Relaxed point defects in MgAuZn2 (Cmcm)

Each is one defect in a periodic cell, named by the atoms that it adds and removes. Nearby atoms may have rearranged, and its site needn't be the most stable one. Unless it was free, the lattice is the bulk crystal's, which may come from another functional.

One Mg vacancy (Au16Mg15Zn32), relaxed in r2SCAN:
63
Lattice="8.3532 0 -7.3767 0 -9.0189 7.3767 -16.7064 -18.0378 14.7535" pbc="T T T"
Zn 4.154 -3.334 -3.22
Mg 6.285 -5.122 -1.884
Mg 2.068 -5.122 -1.804
Au 2.085 -2.433 -1.812
Zn 2.095 -7.841 -0.452
Zn 6.274 -7.813 -0.461
Zn 0 -5.679 0.474
Zn 4.193 -5.698 0.464
Au 0 -11.096 1.844
Au 4.156 -11.128 1.844
Mg 0 -8.394 1.844
Mg 4.172 -8.421 1.844
Au 2.104 -6.566 1.844
Mg -2.045 -3.862 1.844
Zn -2.078 -10.224 3.243
Zn 2.078 -10.224 3.243
Zn 0 -5.679 3.214
Zn -2.095 -7.841 4.14
Zn 2.095 -7.841 4.14
Zn -4.154 -12.353 4.157
Zn 0 -12.361 4.153
Mg -4.177 -9.626 5.533
Au 0 -6.962 5.505
Au -4.177 -6.927 5.533
Mg -2.068 -14.141 5.572
Au -2.085 -11.452 5.564
Mg 0 -9.639 5.605
Zn -2.095 -16.86 6.925
Zn -6.274 -16.832 6.916
Zn -4.2 -12.353 6.908
Zn 0 -12.313 6.96
Zn -8.353 -14.81 7.834
Zn -4.193 -14.717 7.841
Zn -6.275 -10.224 7.822
Zn -2.105 -10.156 7.866
Au -4.156 -20.147 9.221
Au -8.353 -19.987 9.221
Mg -4.172 -17.44 9.221
Au -10.428 -15.641 9.221
Au -6.278 -15.641 9.221
Au -2.104 -15.584 9.221
Mg -10.402 -12.949 9.221
Mg -6.304 -12.949 9.221
Zn -10.458 -19.175 10.576
Zn -6.248 -19.175 10.576
Zn -8.353 -14.81 10.608
Zn -4.193 -14.717 10.601
Zn -8.353 -21.332 11.481
Zn -10.432 -16.832 11.526
Zn -6.274 -16.832 11.526
Mg -8.353 -18.658 12.837
Mg -6.285 -23.16 12.869
Au -10.438 -20.471 12.877
Au -6.268 -20.471 12.877
Mg -12.53 -18.645 12.909
Au -8.353 -15.981 12.937
Au -12.53 -15.945 12.909
Zn -12.507 -21.372 14.285
Zn -8.353 -21.38 14.289
Zn -14.602 -19.175 15.243
Zn -10.432 -19.243 15.199
Mg -14.661 -21.899 16.598
Zn -12.514 -23.736 17.978
